Relaxed structures: I4/mcm Cr5B3(101) on P-6m2 WC(10-10)

1 cell of Cr5B3(101) on 4 of WC(10-10), with [010] along [0001]; the film is strained by +4.8% and +3.5% in the plane and −1.5% along its normal. The learned potential PET-MAD placed the film on the substrate, for up to three pairs of terminations. DFT then relaxed up to 6 Å on each side of the interface, with the rest of the substrate held and the rest of the film rigid, and the same atoms of each slab alone.

The interface (15 B, 20 C, 25 Cr and 20 W atoms), relaxed in r2SCAN+rVV10:
80
Lattice="-5.6658 0 0 -2.8329 -5.8098 0 0 0 36" pbc="T T F"
W -5.668 -2.905 6.53
W -2.835 -2.905 6.53
W -2.835 0 6.53
W -0.002 0 6.53
C -7.086 -4.358 7.257
C -4.253 -4.358 7.257
C -4.253 -1.453 7.257
C -1.42 -1.453 7.257
W -5.667 -4.357 8.961
W -2.834 -4.357 8.961
W -5.667 -1.452 8.961
W -2.834 -1.452 8.961
C -4.254 -2.905 9.817
C -1.421 -2.905 9.817
C -4.254 0 9.817
C -1.421 0 9.817
W -5.666 -2.905 11.491
W -2.833 -2.905 11.491
W -2.833 0 11.491
W 0 0 11.491
C -7.082 -4.357 12.33
C -4.249 -4.357 12.33
C -4.249 -1.453 12.33
C -1.416 -1.453 12.33
W -5.668 -4.358 14.004
W -2.836 -4.359 14.009
W -2.838 -1.453 14
W -5.668 -1.445 14.009
C -4.262 -2.903 14.842
C -1.42 -2.907 14.823
C -1.416 0 14.842
C -4.266 -0.007 14.862
W -5.656 -2.923 16.497
W -2.834 -2.894 16.503
W -5.669 -0.046 16.549
W -2.829 -0.027 16.518
C -1.417 -1.448 17.219
C -7.071 -4.377 17.272
C -4.304 -4.361 17.285
C -4.251 -1.46 17.499
B -1.882 -3.583 18.516
Cr -5.759 -4.631 18.882
Cr -4.065 -3.096 18.892
Cr -2.246 -1.325 18.957
B -6.223 -2.657 19.445
Cr -4.951 -0.857 19.613
B -4.052 -5.248 20.095
Cr -2.242 -3.757 20.478
B -3.42 -1.937 20.654
Cr -5.042 -3.352 21.121
Cr -1.209 -1.533 21.142
Cr -5.914 -5.677 21.291
B -4.721 -1.285 21.716
Cr -3.05 -5.253 22.036
B -6.85 -3.873 22.402
Cr -3.07 -2.419 22.697
B -1.883 -0.581 22.968
Cr -5.917 -2.017 23.399
Cr -4.053 -0.269 23.525
Cr -5.024 -4.32 23.633
B -3.398 -5.765 24.082
Cr -2.21 -3.893 24.372
B -4.062 -2.509 24.695
Cr -2.204 -1.13 25.007
B -6.23 -5.047 25.282
Cr -5.023 -0.695 25.745
Cr -4.044 -4.723 25.841
Cr -5.923 -2.98 25.985
B -7.533 -4.416 26.418
Cr -3.076 -2.578 26.699
B -1.192 -1.239 27.072
Cr -5.841 -5.653 27.257
B -4.733 -3.693 27.631
Cr -3.093 -5.158 28.044
Cr -4.944 -1.604 28.248
Cr -6.897 -3.488 28.312
B -3.45 -3.114 28.782
Cr -2.436 -1.16 28.872
B -6.909 -5.586 29.125
Cr -5.158 -4.443 29.452

The strained slab of I4/mcm Cr5B3(101) alone (15 B and 25 Cr atoms), relaxed in r2SCAN+rVV10:
40
Lattice="-5.6658 0 0 -2.8329 -5.8098 0 0 0 25.6" pbc="T T F"
B -1.88 -3.201 7.283
Cr -3.996 -3.23 7.82
Cr -6.183 -4.778 7.959
B -6.138 -2.583 7.997
Cr -2.235 -1.274 8.031
Cr -5.079 -0.784 8.593
B -4.13 -5.234 8.898
Cr -2.291 -3.854 9.227
B -3.504 -1.957 9.492
Cr -5.095 -3.399 9.934
Cr -1.286 -1.654 10.016
Cr -5.988 -5.657 10.193
B -4.785 -1.325 10.593
Cr -3.124 -5.301 10.912
B -6.938 -3.867 11.24
Cr -3.135 -2.453 11.551
B -1.934 -0.627 11.829
Cr -5.975 -2.066 12.288
Cr -4.117 -0.31 12.39
Cr -5.087 -4.362 12.498
B -3.462 -5.806 12.947
Cr -2.273 -3.934 13.236
B -4.125 -2.55 13.559
Cr -2.267 -1.171 13.872
B -6.293 -5.088 14.147
Cr -5.087 -0.736 14.61
Cr -4.107 -4.764 14.705
Cr -5.986 -3.021 14.849
B -7.596 -4.457 15.283
Cr -3.14 -2.619 15.563
B -1.255 -1.28 15.936
Cr -5.904 -5.694 16.121
B -4.796 -3.734 16.495
Cr -3.157 -5.199 16.909
Cr -5.008 -1.645 17.112
Cr -6.96 -3.529 17.177
B -3.513 -3.155 17.647
Cr -2.499 -1.201 17.737
B -6.972 -5.627 17.99
Cr -5.221 -4.484 18.317

The interface (15 B, 20 C, 25 Cr and 20 W atoms), relaxed in r2SCAN+rVV10:
80
Lattice="-5.6658 0 0 -2.8329 -5.8098 0 0 0 35.84" pbc="T T F"
W -5.668 -2.905 6.575
W -2.835 -2.905 6.575
W -2.835 0 6.575
W -0.002 0 6.575
C -7.086 -4.358 7.301
C -4.253 -4.358 7.301
C -4.253 -1.453 7.301
C -1.42 -1.453 7.301
W -5.667 -4.357 9.006
W -2.834 -4.357 9.006
W -5.667 -1.452 9.006
W -2.834 -1.452 9.006
C -4.254 -2.905 9.862
C -1.421 -2.905 9.862
C -4.254 0 9.862
C -1.421 0 9.862
W -5.666 -2.905 11.536
W -2.833 -2.905 11.536
W -2.833 0 11.536
W 0 0 11.536
C -7.082 -4.357 12.374
C -4.249 -4.357 12.374
C -4.249 -1.453 12.374
C -1.416 -1.453 12.374
W -5.665 -4.361 14.044
W -2.833 -4.355 14.045
W -5.665 -1.451 14.053
W -2.832 -1.45 14.056
C -7.071 -5.801 14.89
C -4.251 -5.803 14.89
C -4.253 -2.909 14.872
C -1.418 -2.907 14.887
W -8.486 -5.796 16.536
W -5.651 -2.918 16.536
W -5.664 -5.782 16.589
W -2.867 -2.897 16.554
C -4.203 -4.371 17.448
C -7.098 -4.341 17.356
C -1.441 -1.483 17.35
C -4.206 -1.397 17.442
B -7.189 -3.186 18.427
B -4.029 -5.468 18.631
Cr -5.688 -1.603 18.784
Cr -7.348 -5.316 19.125
Cr -2.734 -1.348 19.065
Cr -3.658 -3.595 19.483
B -5.287 -5.066 19.856
Cr -6.39 -3.213 20.301
B -4.527 -1.849 20.581
Cr -0.784 -0.369 20.731
B -2.401 -4.388 21.038
Cr -6.424 -5.797 21.51
Cr -4.576 -4.029 21.65
Cr -2.711 -2.292 21.786
B -6.768 -3.755 22.245
Cr -5.575 -1.84 22.522
B -1.759 -0.46 22.791
Cr -2.742 -4.885 23.119
B -3.926 -3.003 23.421
Cr -5.549 -4.449 23.867
Cr -1.75 -2.692 23.978
Cr -3.611 -0.933 24.086
B -5.237 -2.377 24.535
Cr -0.761 -0.517 24.818
B -7.405 -4.938 25.124
Cr -3.582 -3.541 25.452
B -2.424 -1.671 25.764
Cr -6.465 -3.134 26.199
Cr -5.572 -5.429 26.45
Cr -4.591 -1.354 26.36
B -1.119 -1.045 26.86
Cr -2.741 -4.992 27.091
B -4.609 -3.594 27.429
Cr -2.745 -2.281 27.797
B -3.878 -0.347 28.299
Cr -5.556 -1.746 28.385
Cr -6.592 -4.005 28.516
Cr -4.512 -5.622 28.556
B -8.089 -5.494 29.151
Cr -3.524 -3.689 29.243

The strained slab of I4/mcm Cr5B3(101) alone (15 B and 25 Cr atoms), relaxed in r2SCAN+rVV10:
40
Lattice="-5.6658 0 0 -2.8329 -5.8098 0 0 0 24" pbc="T T F"
B -1.891 -3.04 6.639
Cr -5.83 -1.718 6.797
B -3.933 -5.671 6.927
Cr -7.467 -5.362 7.435
Cr -2.637 -1.286 7.474
Cr -3.548 -3.638 7.697
B -5.269 -4.993 7.793
Cr -6.362 -3.181 8.314
B -4.542 -1.763 8.587
Cr -0.758 -0.372 8.975
B -2.39 -4.353 9.254
Cr -6.429 -5.76 9.63
Cr -4.586 -4.057 9.793
Cr -2.731 -2.256 9.9
B -6.752 -3.708 10.346
Cr -5.566 -1.844 10.637
B -1.763 -0.45 10.959
Cr -2.722 -4.851 11.277
B -3.92 -2.992 11.557
Cr -5.543 -4.438 12.004
Cr -1.744 -2.681 12.115
Cr -3.605 -0.922 12.223
B -5.231 -2.366 12.672
Cr -0.755 -0.506 12.955
B -7.399 -4.926 13.261
Cr -3.576 -3.53 13.589
B -2.417 -1.66 13.901
Cr -6.459 -3.123 14.336
Cr -4.585 -1.343 14.497
Cr -5.566 -5.418 14.587
B -1.112 -1.034 14.997
Cr -2.735 -4.981 15.228
B -4.603 -3.583 15.566
Cr -2.739 -2.27 15.934
B -3.872 -0.336 16.436
Cr -5.549 -1.735 16.522
Cr -4.506 -5.611 16.693
Cr -6.586 -3.994 16.653
B -8.083 -5.483 17.288
Cr -3.518 -3.678 17.38

The interface (15 B, 20 C, 25 Cr and 20 W atoms), relaxed in r2SCAN+rVV10:
80
Lattice="-5.6658 0 0 -2.8329 -5.8098 0 0 0 35.84" pbc="T T F"
W -5.668 -2.905 6.546
W -2.835 -2.905 6.546
W -2.835 0 6.546
W -0.002 0 6.546
C -7.086 -4.358 7.273
C -4.253 -4.358 7.273
C -4.253 -1.453 7.273
C -1.42 -1.453 7.273
W -5.667 -4.357 8.977
W -2.834 -4.357 8.977
W -5.667 -1.452 8.977
W -2.834 -1.452 8.977
C -4.254 -2.905 9.833
C -1.421 -2.905 9.833
C -4.254 0 9.833
C -1.421 0 9.833
W -5.666 -2.905 11.508
W -2.833 -2.905 11.508
W -2.833 0 11.508
W 0 0 11.508
C -7.082 -4.357 12.346
C -4.249 -4.357 12.346
C -4.249 -1.453 12.346
C -1.416 -1.453 12.346
W -5.665 -4.364 14.03
W -2.834 -4.366 14.025
W -5.666 -1.45 14.017
W -2.832 -1.448 14.013
C -7.076 -2.9 14.846
C -4.253 -2.902 14.836
C -4.253 -0.006 14.876
C -1.419 -0.005 14.879
W -5.649 -2.895 16.524
W -2.845 -2.895 16.468
W -5.67 -0.037 16.565
W -2.833 -0.011 16.565
C -4.235 -1.455 17.312
C -7.034 -4.362 17.366
C -4.29 -4.335 17.373
C -1.444 -1.469 17.355
B -1.539 -2.61 18.486
Cr -2.794 -4.413 18.723
Cr -5.656 -4.213 19
Cr -3.917 -2.386 18.962
Cr -1.826 -0.647 19.296
B -5.947 -2.151 19.694
Cr -4.792 -0.311 19.949
B -3.897 -4.767 20.464
Cr -1.957 -3.237 20.589
B -3.167 -1.44 20.824
Cr -4.803 -2.872 21.343
Cr -0.984 -1.089 21.457
Cr -5.707 -5.176 21.579
B -4.477 -0.81 21.986
Cr -2.807 -4.739 22.324
B -6.64 -3.345 22.606
Cr -2.838 -1.931 22.919
B -1.651 -0.077 23.231
Cr -5.683 -1.525 23.665
Cr -6.651 -5.577 23.776
Cr -4.789 -3.818 23.884
B -3.163 -5.263 24.333
Cr -1.974 -3.394 24.608
B -3.829 -2.01 24.936
Cr -1.973 -0.625 25.261
B -5.987 -4.548 25.542
Cr -4.785 -0.196 25.993
Cr -3.823 -4.211 26.112
Cr -5.665 -2.494 26.257
B -7.292 -3.905 26.63
Cr -2.817 -2.074 26.909
B -0.969 -0.701 27.314
Cr -5.63 -5.118 27.569
B -4.51 -3.242 28.058
Cr -2.776 -4.618 28.21
Cr -4.709 -1.146 28.406
Cr -6.745 -2.896 28.467
B -3.172 -2.568 28.946
Cr -2.249 -0.695 29.122
B -6.799 -5.21 29.269

The strained slab of I4/mcm Cr5B3(101) alone (15 B and 25 Cr atoms), relaxed in r2SCAN+rVV10:
40
Lattice="-5.6658 0 0 -2.8329 -5.8098 0 0 0 24" pbc="T T F"
Cr -2.82 -4.562 6.615
B -1.66 -2.808 6.701
Cr -5.798 -4.272 7.328
Cr -3.795 -2.643 7.298
B -5.945 -2.094 7.481
Cr -2.004 -0.724 7.488
Cr -4.845 -0.185 8.058
B -3.871 -4.68 8.445
Cr -1.986 -3.276 8.781
B -3.209 -1.435 8.997
Cr -4.833 -2.852 9.426
Cr -1.006 -1.143 9.522
Cr -5.718 -5.158 9.682
B -4.511 -0.806 10.092
Cr -2.836 -4.765 10.423
B -6.657 -3.351 10.74
Cr -2.857 -1.935 11.045
B -1.659 -0.097 11.33
Cr -5.704 -1.544 11.78
Cr -6.672 -5.595 11.89
Cr -4.81 -3.837 11.999
B -3.184 -5.282 12.447
Cr -1.996 -3.413 12.722
B -3.851 -2.028 13.05
Cr -1.994 -0.643 13.376
B -6.008 -4.566 13.656
Cr -4.806 -0.215 14.107
Cr -3.845 -4.23 14.226
Cr -5.687 -2.513 14.371
B -7.313 -3.923 14.744
Cr -2.838 -2.093 15.023
B -0.99 -0.719 15.429
Cr -5.652 -5.136 15.684
B -4.531 -3.261 16.172
Cr -2.797 -4.637 16.324
Cr -4.73 -1.164 16.52
Cr -6.766 -2.915 16.582
B -3.193 -2.587 17.06
Cr -2.271 -0.714 17.237
B -6.82 -5.229 17.384
